Relaxed structures: P63mc ZnS(10-10) [4H polytype] on Pnnm Bi2O2S(011)

1 cell of ZnS(10-10) on 1 of Bi2O2S(011), with [1-210] along [100]; the film is strained by +2.0% and +0.8% in the plane and −1.1% along its normal. The learned potential PET-MAD placed the film on the substrate, for up to three pairs of terminations. DFT then relaxed up to 6 Å on each side of the interface, with the rest of the substrate held and the rest of the film rigid, and the same atoms of each slab alone.

The interface (28 Bi, 28 O, 38 S and 24 Zn atoms), relaxed in r2SCAN+rVV10:
118
Lattice="3.8705 0 0 0 12.5233 0 0 0 57.6" pbc="T T F"
Bi 1.623 3.752 6.618
Bi 0.309 10.02 6.615
O 3.711 2.484 6.746
O 2.091 8.745 6.739
S 0.035 5.553 7.786
S 1.916 11.811 7.782
O 1.766 2.826 8.556
O 0.169 9.087 8.554
Bi 2.125 7.905 8.749
Bi 3.677 1.646 8.757
Bi 1.602 4.603 10.187
Bi 0.339 10.862 10.186
O 3.691 3.263 10.441
O 2.115 9.522 10.442
S 1.966 0.337 11.424
S 3.84 6.598 11.426
O 1.712 3.803 12.289
O 0.223 10.064 12.289
Bi 3.556 2.601 12.676
Bi 2.25 8.863 12.676
Bi 1.621 5.611 13.722
Bi 0.315 11.873 13.722
O 3.647 4.41 14.109
O 2.159 10.671 14.109
S 1.935 1.563 15.025
S 0 7.824 15.025
O 1.712 4.978 15.941
O 0.223 11.239 15.941
Bi 3.556 3.776 16.327
Bi 2.25 10.037 16.327
Bi 0.315 0.524 17.373
Bi 1.621 6.786 17.373
O 3.647 5.584 17.76
O 2.159 11.846 17.76
S 1.935 2.737 18.676
S 0 8.999 18.676
O 1.712 6.152 19.592
O 0.223 12.414 19.592
Bi 3.556 4.95 19.979
Bi 2.25 11.212 19.979
Bi 0.315 1.699 21.025
Bi 1.621 7.961 21.025
O 2.159 0.497 21.411
O 3.647 6.759 21.411
S 1.935 3.912 22.327
S 0 10.174 22.327
O 0.223 1.065 23.243
O 1.712 7.327 23.243
Bi 3.556 6.125 23.63
Bi 2.25 12.387 23.63
Bi 0.315 2.874 24.676
Bi 1.621 9.136 24.676
O 2.159 1.672 25.063
O 3.647 7.934 25.063
S 1.983 5.11 25.915
S 0.127 11.486 25.913
O 0.183 2.075 26.832
O 1.729 8.551 26.951
Bi 2.118 0.798 27.078
Bi 3.543 7.375 27.244
Bi 0.157 3.875 28.202
O 2.082 2.726 28.515
O 3.717 8.691 29.374
S 1.847 6.094 29.567
Bi 1.813 9.962 29.581
S 3.7 12.095 30.241
O 0.123 3.221 30.262
Bi 2.151 2.139 30.673
Bi 3.757 7.245 31.052
O 1.809 8.865 31.442
Zn 3.788 12.361 32.598
S 3.79 2.127 33.025
S 1.849 5.415 33.448
Zn 1.828 9.278 33.414
S 1.845 11.575 33.585
Zn 1.855 3.166 33.866
S 3.766 8.468 34.479
Zn 3.783 6.086 34.58
Zn 1.838 12.402 35.784
S 1.833 2.214 35.957
S 3.775 5.376 36.81
Zn 3.772 9.229 36.752
S 3.774 11.574 36.804
Zn 3.769 3.055 36.891
Zn 1.839 6.129 37.892
S 1.837 8.471 37.873
S 3.774 2.207 39.021
Zn 3.774 12.386 39.003
Zn 1.838 2.99 40.078
S 1.84 5.336 40.084
Zn 1.837 9.251 40.066
S 1.839 11.597 40.063
Zn 3.774 6.129 41.143
S 3.772 8.471 41.124
S 1.838 2.207 42.272
Zn 1.839 12.386 42.254
Zn 3.773 2.99 43.329
S 3.775 5.336 43.335
Zn 3.772 9.251 43.317
S 3.774 11.597 43.314
Zn 1.839 6.129 44.394
S 1.837 8.471 44.376
S 3.774 2.207 45.523
Zn 3.774 12.386 45.505
Zn 1.839 3.004 46.532
S 1.839 5.347 46.6
Zn 1.838 9.28 46.571
S 1.839 11.619 46.55
Zn 3.773 6.25 47.565
S 3.773 8.545 47.667
S 1.839 2.179 48.755
Zn 1.839 12.159 48.838
Zn 3.773 3.197 49.283
S 3.772 5.387 49.85
S 3.774 11.72 49.932
Zn 3.774 9.433 49.975
Zn 1.836 6.553 50.352
S 1.838 8.615 50.992

The strained slab of P63mc ZnS(10-10) [4H polytype] alone (24 S and 24 Zn atoms), relaxed in r2SCAN+rVV10:
48
Lattice="3.8705 0 0 0 12.5233 0 0 0 32" pbc="T T F"
S 3.781 2.348 6.705
Zn 3.779 0.286 7.346
Zn 1.846 3.165 7.722
S 1.845 5.453 7.77
S 1.844 11.645 7.851
Zn 1.843 9.452 8.418
Zn 3.781 5.891 8.863
S 3.779 8.435 8.947
S 1.845 2.278 10.032
Zn 1.845 12.507 10.133
Zn 3.781 3.013 11.125
S 3.781 11.604 11.102
S 3.781 5.353 11.154
Zn 3.78 9.262 11.164
Zn 1.847 6.122 12.195
S 1.844 8.464 12.176
S 3.781 2.2 13.324
Zn 3.782 12.379 13.306
Zn 1.846 2.982 14.381
S 1.847 5.329 14.387
Zn 1.845 9.244 14.369
S 1.847 11.59 14.366
Zn 3.782 6.122 15.446
S 3.78 8.464 15.428
S 1.846 2.2 16.575
Zn 1.847 12.379 16.557
Zn 3.781 2.982 17.632
S 3.783 5.329 17.638
Zn 3.78 9.244 17.62
S 3.782 11.59 17.617
Zn 1.847 6.122 18.697
S 1.844 8.464 18.679
S 3.781 2.2 19.826
Zn 3.782 12.379 19.808
Zn 1.846 2.997 20.835
S 1.846 5.34 20.903
Zn 1.846 9.272 20.874
S 1.846 11.612 20.853
Zn 3.781 6.243 21.868
S 3.781 8.538 21.97
S 1.846 2.172 23.058
Zn 1.847 12.152 23.142
Zn 3.78 3.19 23.586
S 3.779 5.38 24.153
S 3.782 11.713 24.235
Zn 3.781 9.426 24.278
Zn 1.844 6.546 24.655
S 1.846 8.608 25.295
